Relaxed structures: I41/a SrMoO4(001) on Fm-3m Rb2S(110)

3 cells of SrMoO4(001) on 2 of Rb2S(110), with [100] along [1-10]; the film is strained by +1.2% and −4.6% in the plane and +1.9% along its normal. The learned potential PET-MAD placed the film on the substrate, for up to three pairs of terminations. DFT then relaxed up to 6 Å on each side of the interface, with the rest of the substrate held and the rest of the film rigid, and the same atoms of each slab alone.

The interface (21 Mo, 84 O, 28 Rb, 14 S and 21 Sr atoms), relaxed in r2SCAN+rVV10:
168
Lattice="5.4566 0 0 0 15.4337 0 0 0 51.84" pbc="T T F"
Rb 2.724 1.824 6.528
Rb 2.725 5.889 6.528
Rb 2.724 9.541 6.528
Rb 2.725 13.605 6.528
S 5.448 7.713 6.76
S 5.448 15.43 6.76
S 2.721 3.857 9.205
S 2.721 11.574 9.205
Rb 5.454 1.948 9.351
Rb 5.452 5.764 9.357
Rb 5.454 9.665 9.351
Rb 5.452 13.481 9.357
S 0 0 12.037
Rb 2.728 1.929 12.037
Rb 2.728 5.788 12.037
S 0 7.717 12.037
Rb 2.728 9.646 12.037
Rb 2.728 13.505 12.037
Rb 0 1.929 14.765
S 2.728 3.858 14.765
Rb 0 5.788 14.765
Rb 0 9.646 14.765
S 2.728 11.575 14.765
Rb 0 13.505 14.765
S 0 0 17.493
Rb 2.728 1.929 17.493
Rb 2.728 5.788 17.493
S 0 7.717 17.493
Rb 2.728 9.646 17.493
Rb 2.728 13.505 17.493
S 2.724 3.858 20.137
Rb 5.412 1.993 20.154
Rb 0.037 5.723 20.154
Rb 0.051 9.587 20.289
S 2.725 11.574 20.31
Rb 5.399 13.561 20.288
Rb 2.51 2.091 22.898
Rb 2.936 5.623 22.901
Rb 2.887 9.352 22.888
Rb 2.559 13.794 22.887
S 5.188 0.334 22.952
S 0.258 7.379 22.953
O 3.918 3.127 25.172
O 1.524 4.578 25.171
O 3.841 8.362 25.387
O 1.634 10.052 25.37
O 3.806 13.084 25.368
O 1.595 14.769 25.388
Sr 5.428 1.187 25.978
Sr 0.014 6.516 25.979
Mo 2.721 3.852 26.238
Mo 2.675 9.109 26.442
Sr 5.449 11.569 26.389
Mo 2.765 14.026 26.442
O 1.902 2.53 27.114
O 3.539 5.173 27.115
O 1.793 7.773 27.23
O 3.646 15.364 27.227
O 3.611 10.26 27.438
O 1.831 12.875 27.44
O 4.658 2.619 28.108
O 0.782 5.083 28.108
O 4.641 7.736 28.241
O 0.799 15.401 28.241
O 0.84 10.199 28.259
O 4.601 12.938 28.258
Mo 5.449 3.851 29.11
Sr 2.74 1.305 29.188
Sr 2.701 6.397 29.189
Mo 5.442 8.966 29.228
Mo 5.455 14.17 29.229
Sr 2.721 11.568 29.336
O 1.261 3.126 30.117
O 4.18 4.576 30.117
O 1.251 8.223 30.216
O 4.189 14.913 30.216
O 4.214 9.724 30.254
O 1.227 13.411 30.254
O 1.285 0.555 31.25
O 4.156 2.003 31.25
O 1.285 5.699 31.25
O 4.156 7.148 31.25
O 1.285 10.844 31.25
O 4.156 12.292 31.25
Mo 5.449 1.278 32.228
Sr 2.719 3.85 32.247
Mo 5.449 6.422 32.228
Sr 2.719 8.994 32.247
Mo 5.449 11.567 32.228
Sr 2.719 14.139 32.247
O 4.686 0.04 33.235
O 0.754 2.513 33.238
O 4.686 5.185 33.235
O 0.754 7.657 33.238
O 4.686 10.329 33.235
O 0.754 12.802 33.238
O 1.957 0.042 34.283
O 3.484 2.514 34.283
O 1.957 5.186 34.283
O 3.484 7.658 34.283
O 1.957 10.331 34.283
O 3.484 12.803 34.283
Mo 2.719 1.279 35.292
Sr 5.448 3.851 35.273
Mo 2.719 6.423 35.292
Sr 5.448 8.995 35.273
Mo 2.719 11.568 35.292
Sr 5.448 14.14 35.273
O 4.01 0.552 36.271
O 1.427 2.003 36.271
O 4.01 5.697 36.271
O 1.427 7.147 36.271
O 4.01 10.841 36.271
O 1.427 12.292 36.271
O 4.013 3.127 37.308
O 1.428 4.575 37.308
O 4.013 8.271 37.308
O 1.428 9.72 37.308
O 4.013 13.416 37.308
O 1.428 14.864 37.308
Sr 5.447 1.278 38.305
Mo 2.72 3.85 38.286
Sr 5.447 6.422 38.305
Mo 2.72 8.995 38.286
Sr 5.447 11.567 38.305
Mo 2.72 14.139 38.286
O 1.958 2.612 39.293
O 3.483 5.085 39.296
O 1.958 7.757 39.293
O 3.483 10.23 39.296
O 1.958 12.901 39.293
O 3.483 15.374 39.296
O 4.69 2.612 40.357
O 0.749 5.089 40.359
O 4.69 7.757 40.357
O 0.749 10.233 40.359
O 4.69 12.901 40.357
O 0.749 15.378 40.359
Sr 2.719 1.278 41.331
Sr 2.719 6.422 41.331
Sr 2.719 11.567 41.331
Mo 5.446 3.851 41.366
Mo 5.446 8.995 41.366
Mo 5.446 14.14 41.366
O 1.271 3.074 42.319
O 4.164 4.625 42.322
O 1.271 8.218 42.319
O 4.164 9.769 42.322
O 1.271 13.363 42.319
O 4.164 14.914 42.322
O 1.292 0.456 43.356
O 4.148 2.095 43.352
O 1.292 5.6 43.356
O 4.148 7.24 43.352
O 1.292 10.745 43.356
O 4.148 12.385 43.352
Mo 5.447 1.276 44.279
Sr 2.718 3.847 44.318
Mo 5.447 6.42 44.279
Sr 2.718 8.992 44.318
Mo 5.447 11.565 44.279
Sr 2.718 14.136 44.318
O 4.618 0.102 45.28
O 0.814 2.455 45.279
O 4.618 5.246 45.28
O 0.814 7.599 45.279
O 4.618 10.391 45.28
O 0.814 12.744 45.279

The strained slab of I41/a SrMoO4(001) alone (21 Mo, 84 O and 21 Sr atoms), relaxed in r2SCAN+rVV10:
126
Lattice="5.4566 0 0 0 15.4337 0 0 0 33.6" pbc="T T F"
O 3.915 3.05 6.793
O 1.518 4.65 6.794
O 3.916 8.197 6.794
O 1.519 9.795 6.794
O 3.914 13.338 6.794
O 1.516 14.937 6.794
Sr 5.446 1.278 7.77
Mo 2.717 3.85 7.791
Sr 5.446 6.423 7.77
Mo 2.718 8.996 7.792
Sr 5.446 11.568 7.77
Mo 2.716 14.139 7.791
O 1.881 2.584 8.739
O 3.554 5.118 8.738
O 1.882 7.728 8.739
O 3.554 10.262 8.739
O 1.881 12.873 8.741
O 3.554 15.407 8.737
O 4.668 2.602 9.779
O 0.768 5.098 9.779
O 4.668 7.747 9.779
O 0.768 10.243 9.78
O 4.668 12.892 9.779
O 0.767 15.388 9.78
Sr 2.719 1.277 10.759
Mo 5.447 3.85 10.768
Sr 2.719 6.422 10.759
Mo 5.447 8.994 10.769
Sr 2.719 11.566 10.759
Mo 5.447 14.139 10.769
O 1.264 3.111 11.751
O 4.173 4.587 11.752
O 1.264 8.255 11.752
O 4.173 9.732 11.752
O 1.264 13.4 11.752
O 4.172 14.876 11.752
O 1.283 0.552 12.793
O 4.154 2.001 12.793
O 1.283 5.697 12.793
O 4.154 7.145 12.793
O 1.283 10.841 12.793
O 4.154 12.29 12.793
Mo 5.446 1.275 13.771
Sr 2.717 3.847 13.79
Mo 5.446 6.42 13.771
Sr 2.717 8.992 13.79
Mo 5.446 11.564 13.771
Sr 2.717 14.136 13.79
O 4.684 0.037 14.778
O 0.752 2.51 14.781
O 4.684 5.182 14.778
O 0.752 7.655 14.781
O 4.684 10.327 14.778
O 0.752 12.8 14.781
O 1.955 0.039 15.826
O 3.482 2.511 15.826
O 1.955 5.184 15.826
O 3.482 7.656 15.826
O 1.955 10.329 15.826
O 3.482 12.8 15.826
Mo 2.717 1.276 16.835
Sr 5.446 3.848 16.816
Mo 2.717 6.421 16.835
Sr 5.446 8.993 16.816
Mo 2.717 11.565 16.835
Sr 5.446 14.137 16.816
O 4.008 0.55 17.814
O 1.425 2 17.814
O 4.008 5.694 17.814
O 1.425 7.145 17.814
O 4.008 10.839 17.814
O 1.425 12.29 17.814
O 4.011 3.124 18.851
O 1.426 4.573 18.851
O 4.011 8.269 18.851
O 1.426 9.717 18.851
O 4.011 13.414 18.851
O 1.426 14.862 18.851
Sr 5.445 1.275 19.848
Mo 2.718 3.848 19.829
Sr 5.445 6.42 19.848
Mo 2.718 8.992 19.829
Sr 5.445 11.564 19.848
Mo 2.718 14.137 19.829
O 1.956 2.61 20.836
O 3.48 5.083 20.84
O 1.956 7.754 20.836
O 3.48 10.227 20.84
O 1.956 12.899 20.836
O 3.48 15.372 20.84
O 4.688 2.61 21.9
O 0.747 5.086 21.902
O 4.688 7.754 21.9
O 0.747 10.231 21.902
O 4.688 12.899 21.9
O 0.747 15.375 21.902
Sr 2.717 1.275 22.874
Mo 5.444 3.848 22.909
Sr 2.717 6.42 22.874
Mo 5.444 8.993 22.909
Sr 2.717 11.564 22.874
Mo 5.444 14.137 22.909
O 1.268 3.071 23.862
O 4.162 4.622 23.865
O 1.268 8.216 23.862
O 4.162 9.767 23.865
O 1.268 13.361 23.862
O 4.162 14.911 23.865
O 1.29 0.453 24.899
O 4.146 2.093 24.895
O 1.29 5.598 24.899
O 4.146 7.237 24.895
O 1.29 10.742 24.899
O 4.146 12.382 24.895
Mo 5.445 1.273 25.822
Mo 5.445 6.418 25.822
Mo 5.445 11.562 25.822
Sr 2.716 3.845 25.861
Sr 2.716 8.989 25.861
Sr 2.716 14.134 25.861
O 4.616 0.099 26.823
O 0.811 2.452 26.822
O 4.616 5.244 26.823
O 0.811 7.597 26.822
O 4.616 10.389 26.823
O 0.811 12.741 26.822
